Relaxed structures from a DFT study of a Si dangling bond (backed by two Si and one Ge, a centre of the Pb family) near the interface of SiO2 on Si0.75Ge0.25(001) strained to Si

They can include metastable forms and reference structures, such as a clean host or a free molecule. Learned potentials proposed many of the starting structures, and made any amorphous part.

A reaction's end (Ge20H8NO69Si113, net moment 1 μB), relaxed in r2SCAN:
211
Lattice="10.8886 0 0 0 10.8886 0 0.5327 0.1803 30.2467" pbc="T T T"
O 8.358 2.688 0.25
O 2.844 8.169 0.163
Si 4.422 4.087 0.643
Si 1.686 7.076 0.605
Si 1.309 1.243 0.713
Si 3.955 9.295 0.65
Si 7.277 1.548 0.764
Si 9.475 3.754 0.84
Si 7.479 7.352 0.758
Si 9.166 9.077 0.75
Si 2.841 5.391 1.853
Si 5.612 8.179 1.944
Si 2.852 0.015 1.982
Si 8.352 5.501 1.963
Si 0.124 8.182 1.966
Si 5.712 2.748 2.051
Si 8.32 10.828 2.092
Si 0.082 2.582 2.177
Si 4.252 1.377 3.319
Si 1.536 4.043 3.319
Si 4.237 6.751 3.259
Si 1.497 9.53 3.348
Si 7.031 4.129 3.391
Si 9.733 6.781 3.369
Si 6.886 9.527 3.405
Si 9.647 1.252 3.516
Si 2.905 8.15 4.649
Si 2.92 2.733 4.7
Ge 5.572 5.425 4.741
Si 8.335 8.164 4.702
Si 8.346 2.736 4.769
Ge 0.175 5.39 4.752
Ge 0.158 10.801 4.843
Ge 5.545 10.889 4.782
Ge 1.57 1.373 6.141
Si 4.234 4.047 6.146
Ge 1.573 6.811 6.12
Ge 6.988 6.817 6.137
Si 4.194 9.478 6.13
Ge 6.969 1.387 6.163
Si 9.699 4.039 6.165
Si 9.648 9.451 6.185
Si 0.178 2.715 7.532
Si 5.596 2.733 7.543
Si 2.909 5.417 7.518
Si 8.349 5.41 7.515
Si 0.156 8.129 7.525
Si 5.588 8.175 7.512
Si 2.888 10.846 7.526
Si 8.333 10.867 7.529
Si 4.228 1.359 8.86
Si 9.703 1.351 8.873
Si 1.543 4.067 8.883
Si 7.005 4.058 8.892
Si 4.252 6.793 8.874
Si 9.695 6.77 8.881
Si 1.526 9.479 8.882
Si 6.959 9.518 8.878
Si 2.912 2.728 10.237
Si 2.897 8.135 10.249
Si 8.339 8.15 10.208
Si 8.397 2.73 10.255
Ge 5.62 5.422 10.267
Ge 11.053 5.405 10.292
Ge 11.039 10.844 10.265
Ge 5.571 10.887 10.257
Ge 1.568 1.361 11.644
Ge 6.993 1.392 11.636
Si 4.239 4.065 11.649
Si 4.212 9.499 11.632
Si 9.652 9.462 11.625
Si 9.72 4.045 11.719
Ge 1.568 6.778 11.722
Ge 7.021 6.815 11.679
Si 5.616 2.778 13.022
Si 5.598 8.205 12.995
Si 11.004 8.155 13.031
Si 8.274 10.792 12.968
Si 2.898 10.851 13.031
Si 11.113 2.695 13.069
Si 2.962 5.383 13.115
Si 8.382 5.433 13.086
Si 9.637 1.28 14.227
Si 4.386 1.266 14.255
Si 6.951 4.14 14.428
Si 4.292 6.885 14.391
Si 1.464 9.519 14.368
Si 6.936 9.489 14.422
Si 1.655 3.97 14.491
Si 9.713 6.815 14.476
Si 8.318 2.65 15.583
Si 2.841 8.2 15.711
Si 10.918 10.842 15.662
Ge 11.161 5.425 15.782
Si 8.323 8.192 15.82
Ge 5.755 5.688 15.854
Ge 5.593 10.876 15.858
H 3.462 1.755 16.261
Si 2.817 3.075 16.422
O 0.931 1.097 16.455
Si 9.863 3.777 16.866
Si 7.265 1.203 17.08
Si 1.819 6.654 17.14
Si 9.399 9.789 17.119
Si 3.995 9.603 17.166
Si 4.204 4.698 17.253
Ge 6.985 7.119 17.511
Si 0.463 2.194 17.582
O 8.323 10.945 17.613
H 2.173 0.149 17.707
O 3.084 5.801 17.745
O 1.871 2.981 17.806
H 9.3 4.278 18.117
N 2.902 10.494 18.143
O 6.752 2.109 18.344
O 1.042 7.294 18.411
O 5.051 4.178 18.542
O 9.912 9.016 18.477
Si 5.409 8.53 18.64
O 10.852 1.287 18.819
H 3.219 10.933 18.997
Si 6.329 3.428 19.182
Si 10.598 7.726 19.198
O 9.591 6.448 19.27
O 7.576 4.455 19.356
Si 8.019 6.028 19.463
O 5.959 9.827 19.528
O 4.807 7.495 19.776
Si 10.758 1.289 20.426
O 5.844 2.965 20.634
O 11.044 8.181 20.683
O 9.193 1.232 20.862
O 0.595 2.631 20.912
O 7.738 6.395 21.036
Si 5.602 10.363 21.024
O 0.596 10.836 20.987
O 4.568 0.721 21.055
O 3.218 2.935 21.226
Si 4.546 7.619 21.374
Si 4.664 2.286 21.49
O 1.557 4.954 21.626
Si 10.884 9.475 21.634
O 3.01 7.233 21.684
O 6.953 10.879 21.721
Si 1.746 3.338 21.79
O 4.892 9.142 21.82
Si 8.518 0.231 21.95
O 9.292 9.7 21.878
O 5.476 6.616 22.225
Si 6.985 6.094 22.447
Si 2.287 6.069 22.54
O 6.968 4.518 22.859
O 5.149 2.51 23.022
O 0.748 9.214 23.032
O 1.503 2.807 23.294
O 8.735 0.892 23.396
O 3.418 5.245 23.355
O 1.291 6.717 23.626
O 7.637 6.935 23.667
Si 6.169 3.482 23.833
H 1.97 3.206 24.035
Si 0.623 8.08 24.175
O 9.97 7.768 24.459
O 7.164 2.545 24.694
Si 8.043 1.191 24.812
O 5.317 4.373 24.884
Si 3.886 5.109 24.884
Si 8.562 7.213 24.964
O 7.123 10.795 25.213
O 2.732 4.168 25.538
O 1.32 8.592 25.522
O 3.998 6.557 25.577
O 8.763 5.814 25.771
O 9.252 1.435 25.854
O 7.939 8.352 25.942
O 5.412 8.802 25.977
H 2.811 10.569 26.051
Si 6.852 9.529 26.195
O 0.738 2.668 26.41
Si 4.503 7.641 26.671
Si 2.117 9.426 26.655
Si 10.139 2.238 26.932
Si 2.02 3.549 26.85
O 9.364 3.626 27.272
Si 8.976 5.203 27.255
O 3.211 8.392 27.298
O 3.109 2.611 27.587
O 5.29 4.139 27.656
O 6.913 10.144 27.697
O 1.619 4.788 27.797
O 5.359 6.817 27.782
O 1.076 9.978 27.765
O 5.371 1.435 27.974
O 10.177 6.046 27.973
O 7.589 5.383 28.055
O 10.356 1.208 28.169
Si 4.566 2.808 28.256
Si 6.008 5.438 28.337
Si 6.152 0.229 28.74
Si 0.593 5.53 28.797
Si 11.027 10.763 28.821
O 9.922 9.731 29.417
O 1.409 6.725 29.515
H 7.726 7.305 29.57
O 5.096 10.209 29.563
O 7.232 0.94 29.702
O 4.424 3.103 29.845
O 10.954 4.439 29.857
O 5.773 5.349 29.944
H 2.357 2.357 29.956
O 0.982 0.297 30.129

A reaction's end (Ge20H8NO69Si113, net moment 1 μB), relaxed in r2SCAN:
211
Lattice="10.8886 0 0 0 10.8886 0 0.5327 0.1803 30.2467" pbc="T T T"
O 2.826 8.209 0.156
O 8.337 2.719 0.252
Si 1.671 7.114 0.612
Si 3.946 9.328 0.644
Si 1.296 1.291 0.724
Si 4.417 4.122 0.653
Si 7.263 1.575 0.775
Si 7.466 7.387 0.779
Si 9.155 9.11 0.767
Si 9.45 3.786 0.853
Si 2.825 5.425 1.858
Si 2.838 0.049 1.984
Si 8.333 5.531 1.983
Si 0.108 8.212 1.983
Si 5.59 8.214 1.956
Si 5.695 2.777 2.067
Si 8.302 10.859 2.109
Si 0.055 2.614 2.19
Si 4.224 1.415 3.337
Si 1.511 4.08 3.326
Si 4.212 6.79 3.272
Si 7.009 4.162 3.412
Si 9.71 6.817 3.389
Si 1.481 9.566 3.358
Si 6.861 9.562 3.42
Si 9.619 1.29 3.535
Si 2.884 2.773 4.716
Si 2.878 8.183 4.665
Si 8.306 8.199 4.716
Ge 5.513 0.03 4.8
Si 8.316 2.768 4.792
Ge 0.146 5.417 4.769
Ge 5.54 5.459 4.755
Ge 0.132 10.832 4.854
Ge 1.54 6.845 6.141
Ge 1.529 1.411 6.162
Ge 6.933 1.422 6.188
Si 4.194 4.09 6.165
Si 9.666 4.069 6.193
Ge 6.954 6.856 6.158
Si 4.158 9.511 6.153
Si 9.613 9.488 6.199
Si 8.307 5.438 7.532
Si 2.871 5.453 7.549
Si 5.544 8.205 7.538
Si 11.001 8.163 7.538
Si 2.849 10.882 7.542
Si 11.016 2.736 7.566
Si 5.544 2.769 7.558
Si 8.295 10.893 7.552
Si 4.183 1.395 8.883
Si 9.635 1.384 8.918
Si 1.514 4.079 8.902
Si 6.951 4.091 8.904
Si 4.202 6.842 8.915
Si 9.649 6.806 8.893
Si 1.48 9.522 8.889
Si 6.919 9.545 8.903
Si 8.291 8.172 10.226
Si 2.876 2.751 10.277
Si 8.298 2.754 10.287
Ge 5.564 5.441 10.291
Ge 11 5.411 10.275
Si 2.846 8.209 10.271
Ge 5.522 10.919 10.273
Ge 10.985 10.862 10.291
Ge 1.52 1.381 11.679
Ge 6.893 1.427 11.709
Si 4.209 4.077 11.704
Si 9.646 4.071 11.702
Ge 1.516 6.803 11.68
Ge 6.967 6.839 11.701
Si 9.59 9.479 11.652
Si 4.152 9.578 11.679
Si 11.018 2.728 13.041
Si 10.925 8.111 13
Si 5.533 8.245 12.991
Si 8.225 10.825 12.985
Si 2.905 5.437 13.079
Si 8.323 5.429 13.092
Si 2.845 10.904 13.124
Si 5.52 2.788 13.157
Si 9.592 1.301 14.253
Si 1.398 9.448 14.307
Si 1.535 4.063 14.4
Si 4.254 6.908 14.386
Si 6.877 9.519 14.413
Si 4.157 1.431 14.544
Si 6.959 4.135 14.497
Si 9.632 6.811 14.483
Si 10.851 10.737 15.571
Si 8.353 2.655 15.698
Si 2.76 8.175 15.715
Ge 11.077 5.43 15.803
Ge 5.745 5.73 15.838
Si 8.256 8.21 15.794
Si 3.006 2.988 15.915
Ge 5.589 10.94 15.876
O 1.03 0.838 16.355
Si 10.041 3.655 16.967
Si 4.189 4.598 17.082
Si 1.797 6.567 17.133
Si 4.069 9.538 17.065
Si 9.391 9.738 17.087
Si 7.299 1.159 17.156
Si 0.748 2.036 17.417
O 2.307 2.562 17.434
Ge 6.968 7.124 17.493
O 3.008 5.596 17.667
O 8.353 10.891 17.667
H 2.899 0.747 17.758
N 3.083 10.723 18.199
O 4.997 3.955 18.349
H 9.653 3.982 18.352
O 9.988 8.958 18.417
O 6.775 1.984 18.469
O 1.106 7.225 18.459
H 2.171 10.36 18.481
Si 5.409 8.498 18.627
O 11.197 1.256 18.778
Si 6.302 3.392 19.11
H 3.601 10.933 19.057
O 7.54 4.446 19.165
O 9.591 6.398 19.211
Si 10.617 7.663 19.175
Si 8.009 5.998 19.391
O 5.913 9.844 19.465
O 4.78 7.51 19.785
Si 10.891 1.262 20.362
O 5.818 3.106 20.612
O 9.306 1.195 20.727
O 11.028 8.14 20.667
O 0.644 2.612 20.935
O 0.682 10.776 20.931
O 4.626 0.777 20.965
O 7.734 6.309 20.976
Si 5.643 10.399 20.97
O 3.23 2.942 21.243
Si 4.57 7.657 21.392
Si 4.696 2.336 21.468
O 1.586 4.972 21.642
Si 10.914 9.446 21.61
O 7.021 10.916 21.595
O 3.039 7.269 21.724
Si 1.767 3.354 21.821
O 4.925 9.197 21.791
Si 8.582 0.27 21.859
O 9.335 9.726 21.855
O 5.526 6.674 22.229
Si 7.021 6.095 22.424
Si 2.321 6.083 22.563
O 6.973 4.532 22.868
O 5.2 2.496 22.996
O 0.776 9.19 23.005
O 8.744 0.973 23.291
O 1.522 2.834 23.324
O 3.462 5.255 23.356
O 7.725 6.946 23.605
O 1.327 6.718 23.656
Si 6.19 3.482 23.837
H 1.954 3.255 24.076
Si 0.66 8.09 24.188
O 10.013 7.781 24.492
Si 8.094 1.205 24.75
O 7.194 2.549 24.685
O 5.321 4.345 24.891
Si 3.911 5.123 24.897
Si 8.589 7.22 24.95
O 7.199 10.79 25.149
O 1.373 8.646 25.502
O 2.731 4.217 25.55
O 4.052 6.579 25.564
O 9.323 1.449 25.765
O 8.752 5.816 25.751
O 7.943 8.355 25.915
O 5.432 8.839 25.958
H 2.84 10.614 26.104
Si 6.881 9.557 26.168
O 0.758 2.701 26.407
Si 4.539 7.67 26.665
Si 2.145 9.455 26.674
Si 10.156 2.247 26.895
Si 2.033 3.58 26.867
O 9.355 3.62 27.231
Si 8.98 5.203 27.238
O 3.239 8.405 27.291
O 3.127 2.635 27.58
O 5.294 4.172 27.656
O 6.929 10.198 27.658
O 1.635 4.803 27.83
O 5.399 6.849 27.772
O 1.08 9.972 27.775
O 10.192 6.046 27.932
O 5.381 1.465 27.975
O 10.346 1.201 28.119
O 7.605 5.388 28.055
Si 4.578 2.838 28.262
Si 6.025 5.463 28.344
Si 6.161 0.252 28.735
Si 0.587 5.554 28.806
Si 11.027 10.781 28.817
O 9.923 9.762 29.43
O 1.388 6.76 29.52
O 5.108 10.214 29.543
H 7.718 7.334 29.588
O 7.232 0.957 29.707
O 4.43 3.136 29.846
O 10.919 4.476 29.86
O 5.775 5.378 29.946
H 2.35 2.428 29.991
O 0.987 0.359 30.102

A reaction's end (Ge20H8NO69Si113, net moment 1 μB), relaxed in r2SCAN:
211
Lattice="10.8886 0 0 0 10.8886 0 0.5327 0.1803 30.2467" pbc="T T T"
O 8.334 2.721 0.243
O 2.824 8.206 0.155
Si 4.412 4.119 0.632
Si 1.67 7.107 0.597
Si 3.941 9.328 0.635
Si 1.292 1.279 0.705
Si 9.151 9.11 0.74
Si 7.256 1.577 0.757
Si 9.455 3.783 0.834
Si 7.461 7.384 0.751
Si 2.824 5.421 1.842
Si 5.591 8.209 1.936
Si 2.833 0.048 1.975
Si 8.332 5.532 1.959
Si 0.104 8.211 1.961
Si 5.69 2.777 2.051
Si 8.298 10.857 2.086
Si 0.054 2.607 2.172
Si 4.222 1.414 3.324
Si 1.507 4.077 3.307
Si 4.213 6.783 3.253
Si 1.475 9.562 3.342
Si 7.007 4.161 3.391
Si 9.707 6.815 3.37
Si 6.86 9.559 3.4
Si 9.618 1.283 3.514
Si 2.879 8.18 4.646
Si 2.88 2.773 4.704
Ge 0.149 5.418 4.749
Ge 5.542 5.457 4.738
Si 8.305 8.197 4.704
Ge 5.517 0.03 4.781
Si 8.318 2.765 4.771
Ge 0.129 10.831 4.838
Ge 1.522 1.411 6.145
Si 4.194 4.092 6.149
Ge 1.544 6.842 6.119
Ge 6.951 6.852 6.139
Si 4.162 9.509 6.131
Ge 6.937 1.419 6.166
Si 9.669 4.069 6.168
Si 9.615 9.488 6.186
Si 5.549 2.765 7.534
Si 8.311 5.438 7.51
Si 2.876 5.462 7.538
Si 5.551 8.207 7.523
Si 11.014 8.162 7.519
Si 2.852 10.887 7.517
Si 8.296 10.897 7.541
Si 11.015 2.74 7.554
Si 4.192 1.388 8.861
Si 9.634 1.383 8.914
Si 1.517 4.084 8.887
Si 6.949 4.091 8.879
Si 4.212 6.849 8.908
Si 9.659 6.803 8.867
Si 1.486 9.529 8.869
Si 6.92 9.548 8.894
Si 8.307 8.173 10.21
Si 2.887 2.747 10.255
Si 8.276 2.75 10.286
Ge 5.585 5.447 10.276
Ge 11.011 5.425 10.265
Si 2.865 8.236 10.269
Ge 5.526 10.922 10.272
Ge 11.002 10.868 10.276
Si 9.605 9.489 11.633
Ge 1.542 1.371 11.659
Ge 6.869 1.426 11.726
Si 4.227 4.076 11.67
Si 9.636 4.084 11.669
Ge 1.517 6.834 11.656
Ge 6.984 6.844 11.683
Si 4.171 9.596 11.707
Si 11.026 2.726 12.984
Si 2.933 5.461 13.024
Si 10.953 8.14 13.011
Si 5.574 8.244 12.996
Si 8.226 10.822 12.98
Si 8.341 5.447 13.089
Si 5.49 2.79 13.188
Si 2.852 10.938 13.168
Si 9.618 1.302 14.214
Si 1.53 4.095 14.262
Si 4.285 6.888 14.365
Si 1.432 9.454 14.352
Si 6.907 9.513 14.437
Si 6.965 4.142 14.471
Si 9.681 6.81 14.482
Si 4.133 1.459 14.64
Si 8.362 2.655 15.64
Si 10.904 10.807 15.593
Si 2.835 8.153 15.707
Ge 11.157 5.401 15.772
Ge 5.763 5.715 15.837
Si 8.311 8.207 15.826
Ge 5.578 10.884 15.91
O 1.041 0.99 16.318
Si 3.54 2.508 16.777
Si 10.013 3.692 16.906
Si 7.299 1.19 17.117
Si 1.855 6.558 17.114
Si 9.427 9.791 17.104
Si 3.977 9.536 17.178
Si 4.32 4.62 17.265
Si 0.686 2.094 17.463
Ge 7.014 7.103 17.517
H 4.364 1.614 17.637
O 8.36 10.931 17.65
O 2.164 2.703 17.692
O 3.056 5.591 17.666
H 1.956 10.631 17.866
H 9.559 4.133 18.229
N 2.831 10.28 18.22
O 6.831 2.138 18.369
O 1.119 7.207 18.408
O 10.031 9.005 18.417
O 5.245 4.35 18.592
Si 5.432 8.506 18.628
O 11.017 1.232 18.729
H 3.126 10.812 19.027
Si 6.452 3.469 19.209
Si 10.688 7.719 19.172
O 9.65 6.47 19.27
O 7.745 4.437 19.384
Si 8.09 6.032 19.466
O 5.963 9.837 19.477
O 4.831 7.495 19.783
Si 10.868 1.293 20.335
O 5.933 2.994 20.644
O 11.13 8.206 20.648
O 9.3 1.25 20.775
O 0.691 2.654 20.802
O 4.626 0.754 21.029
O 7.765 6.422 21.025
Si 5.653 10.39 20.975
O 0.694 10.856 20.954
O 3.295 2.986 21.171
Si 4.585 7.651 21.379
Si 4.727 2.318 21.465
O 1.611 4.987 21.58
Si 10.96 9.5 21.597
O 7.032 10.91 21.611
Si 1.81 3.368 21.717
O 3.048 7.282 21.704
O 4.96 9.176 21.8
O 9.368 9.74 21.825
Si 8.591 0.272 21.868
O 5.509 6.647 22.235
Si 7.019 6.126 22.441
Si 2.318 6.095 22.523
O 7.001 4.552 22.86
O 5.177 2.539 23.009
O 0.792 9.231 23.011
O 1.545 2.816 23.211
O 8.754 0.942 23.32
O 3.438 5.264 23.344
O 1.299 6.725 23.6
O 7.676 6.975 23.652
Si 6.196 3.51 23.823
H 1.993 3.211 23.966
Si 0.653 8.098 24.155
O 10.001 7.804 24.459
O 7.192 2.565 24.672
Si 8.077 1.212 24.753
O 5.338 4.393 24.876
Si 3.907 5.132 24.874
Si 8.59 7.246 24.957
O 7.168 10.809 25.164
O 2.749 4.199 25.532
O 1.363 8.606 25.498
O 4.02 6.584 25.561
O 9.291 1.452 25.791
O 8.774 5.841 25.757
O 7.964 8.381 25.939
O 5.437 8.829 25.949
H 2.812 10.607 26.055
Si 6.875 9.562 26.167
O 0.748 2.698 26.378
Si 2.133 9.448 26.643
Si 4.527 7.672 26.651
Si 2.024 3.579 26.835
Si 10.151 2.256 26.89
O 9.366 3.637 27.238
Si 8.977 5.215 27.236
O 3.239 8.425 27.284
O 3.101 2.636 27.582
O 5.277 4.169 27.646
O 6.914 10.192 27.665
O 1.612 4.809 27.789
O 5.379 6.848 27.765
O 1.074 9.977 27.752
O 5.361 1.464 27.963
O 7.59 5.386 28.039
O 10.171 6.06 27.963
O 10.359 1.22 28.126
Si 4.558 2.837 28.248
Si 6.01 5.461 28.324
Si 6.146 0.257 28.722
Si 0.585 5.55 28.79
Si 11.028 10.784 28.796
O 9.919 9.765 29.409
O 1.398 6.75 29.506
O 5.094 10.228 29.545
H 7.708 7.332 29.564
O 7.218 0.967 29.694
O 4.42 3.131 29.837
O 10.942 4.465 29.855
O 5.769 5.376 29.931
H 2.347 2.413 29.972
O 0.988 0.336 30.096

A reaction's end (Ge20H8NO69Si113, net moment 1 μB), relaxed in r2SCAN:
211
Lattice="10.8886 0 0 0 10.8886 0 0.5327 0.1803 30.2467" pbc="T T T"
O 2.825 8.208 0.156
O 8.335 2.718 0.253
Si 1.67 7.113 0.612
Si 3.945 9.327 0.644
Si 1.295 1.29 0.724
Si 4.415 4.121 0.652
Si 7.262 1.573 0.777
Si 7.463 7.387 0.779
Si 9.153 9.11 0.768
Si 9.448 3.785 0.854
Si 2.825 5.425 1.858
Si 2.837 0.049 1.983
Si 8.331 5.532 1.983
Si 0.107 8.212 1.983
Si 5.589 8.215 1.956
Si 5.693 2.777 2.067
Si 8.302 10.859 2.11
Si 0.055 2.615 2.189
Si 4.223 1.415 3.337
Si 1.511 4.08 3.326
Si 4.211 6.79 3.273
Si 7.008 4.161 3.412
Si 9.709 6.816 3.389
Si 1.48 9.566 3.357
Si 6.861 9.562 3.42
Si 9.619 1.29 3.535
Si 2.884 2.773 4.716
Si 2.877 8.184 4.664
Si 8.305 8.199 4.716
Ge 5.513 0.03 4.8
Si 8.316 2.768 4.792
Ge 0.145 5.417 4.77
Ge 5.54 5.459 4.755
Ge 0.132 10.832 4.854
Ge 1.54 6.846 6.141
Ge 1.529 1.412 6.162
Ge 6.934 1.423 6.188
Si 4.194 4.09 6.165
Si 9.666 4.07 6.193
Ge 6.954 6.856 6.158
Si 4.157 9.511 6.153
Si 9.613 9.488 6.199
Si 8.307 5.439 7.533
Si 2.871 5.453 7.549
Si 5.544 8.205 7.538
Si 11.001 8.164 7.538
Si 2.849 10.883 7.542
Si 11.016 2.736 7.566
Si 5.545 2.769 7.558
Si 8.295 10.893 7.552
Si 4.184 1.395 8.883
Si 9.635 1.384 8.918
Si 1.514 4.079 8.902
Si 6.951 4.091 8.905
Si 4.202 6.842 8.915
Si 9.649 6.806 8.893
Si 1.48 9.522 8.89
Si 6.919 9.545 8.903
Si 8.291 8.173 10.226
Si 2.877 2.751 10.277
Si 8.299 2.754 10.287
Ge 5.564 5.441 10.291
Ge 11 5.412 10.274
Si 2.847 8.209 10.271
Ge 5.522 10.92 10.273
Ge 10.985 10.862 10.291
Ge 1.52 1.382 11.678
Ge 6.894 1.428 11.709
Si 4.209 4.078 11.704
Si 9.646 4.072 11.702
Ge 1.516 6.803 11.679
Ge 6.967 6.839 11.701
Si 9.591 9.48 11.652
Si 4.153 9.579 11.679
Si 11.019 2.729 13.041
Si 10.925 8.111 13
Si 5.534 8.246 12.99
Si 8.226 10.826 12.986
Si 2.906 5.437 13.078
Si 8.324 5.43 13.092
Si 2.846 10.905 13.124
Si 5.52 2.789 13.157
Si 9.593 1.303 14.253
Si 1.398 9.449 14.306
Si 1.536 4.064 14.4
Si 4.254 6.909 14.386
Si 6.877 9.52 14.413
Si 4.157 1.432 14.543
Si 6.959 4.136 14.497
Si 9.632 6.812 14.483
Si 10.851 10.739 15.571
Si 8.352 2.656 15.699
Si 2.76 8.175 15.714
Ge 11.077 5.431 15.803
Ge 5.745 5.731 15.837
Si 8.256 8.21 15.794
Si 3.007 2.988 15.915
Ge 5.589 10.941 15.876
O 1.03 0.839 16.356
Si 10.041 3.655 16.967
Si 4.19 4.599 17.08
Si 1.798 6.567 17.133
Si 4.068 9.539 17.064
Si 9.391 9.738 17.086
Si 7.299 1.159 17.157
Si 0.748 2.036 17.417
O 2.308 2.561 17.434
Ge 6.968 7.124 17.493
O 3.009 5.596 17.666
O 8.354 10.892 17.667
H 2.895 0.746 17.759
N 3.079 10.721 18.197
O 4.998 3.955 18.346
H 9.654 3.982 18.352
O 9.99 8.959 18.415
O 6.776 1.983 18.471
O 1.107 7.225 18.46
H 2.167 10.355 18.474
Si 5.409 8.499 18.625
O 11.197 1.257 18.779
Si 6.302 3.393 19.11
H 3.594 10.93 19.058
O 7.541 4.446 19.164
O 9.592 6.4 19.212
Si 10.618 7.664 19.175
Si 8.009 5.999 19.391
O 5.913 9.846 19.462
O 4.78 7.513 19.784
Si 10.892 1.265 20.363
O 5.817 3.111 20.612
O 9.306 1.199 20.727
O 11.03 8.143 20.666
O 0.644 2.616 20.935
O 0.683 10.78 20.933
O 4.626 0.78 20.961
O 7.734 6.308 20.976
Si 5.644 10.402 20.967
O 3.23 2.943 21.247
Si 4.572 7.66 21.391
Si 4.697 2.337 21.467
O 1.588 4.977 21.639
Si 10.914 9.449 21.61
O 7.021 10.919 21.592
O 3.041 7.273 21.724
Si 1.767 3.36 21.821
O 4.926 9.201 21.789
Si 8.583 0.273 21.858
O 9.334 9.728 21.854
O 5.528 6.679 22.229
Si 7.021 6.095 22.424
Si 2.324 6.087 22.562
O 6.97 4.533 22.869
O 5.203 2.492 22.996
O 0.774 9.192 23.006
O 8.743 0.974 23.291
O 1.517 2.845 23.325
O 3.464 5.257 23.354
O 7.729 6.946 23.604
O 1.329 6.721 23.655
Si 6.189 3.48 23.838
H 1.947 3.269 24.077
Si 0.66 8.092 24.189
O 10.015 7.78 24.496
Si 8.094 1.205 24.75
O 7.195 2.55 24.686
O 5.317 4.339 24.892
Si 3.911 5.123 24.896
Si 8.59 7.219 24.951
O 7.199 10.79 25.149
O 2.727 4.223 25.549
O 1.376 8.651 25.501
O 4.058 6.579 25.562
O 9.324 1.447 25.764
O 8.75 5.814 25.752
O 7.942 8.355 25.914
O 5.431 8.841 25.961
H 2.845 10.614 26.113
Si 6.881 9.557 26.169
O 0.759 2.701 26.407
Si 4.541 7.669 26.666
Si 2.147 9.454 26.677
Si 10.157 2.245 26.895
Si 2.034 3.58 26.867
O 9.354 3.619 27.23
Si 8.981 5.201 27.238
O 3.238 8.4 27.291
O 3.131 2.634 27.573
O 5.298 4.171 27.656
O 6.932 10.198 27.658
O 1.638 4.798 27.836
O 5.402 6.849 27.772
O 1.081 9.97 27.779
O 10.196 6.044 27.928
O 5.383 1.464 27.976
O 10.348 1.199 28.119
O 7.608 5.387 28.059
Si 4.58 2.837 28.261
Si 6.027 5.462 28.345
Si 6.162 0.25 28.735
Si 0.587 5.552 28.807
Si 11.026 10.779 28.818
O 9.921 9.761 29.43
O 1.387 6.759 29.521
O 5.107 10.212 29.542
H 7.713 7.338 29.588
O 7.232 0.953 29.71
O 4.427 3.137 29.844
O 10.915 4.476 29.861
O 5.775 5.377 29.947
H 2.349 2.423 29.986
O 0.984 0.356 30.105
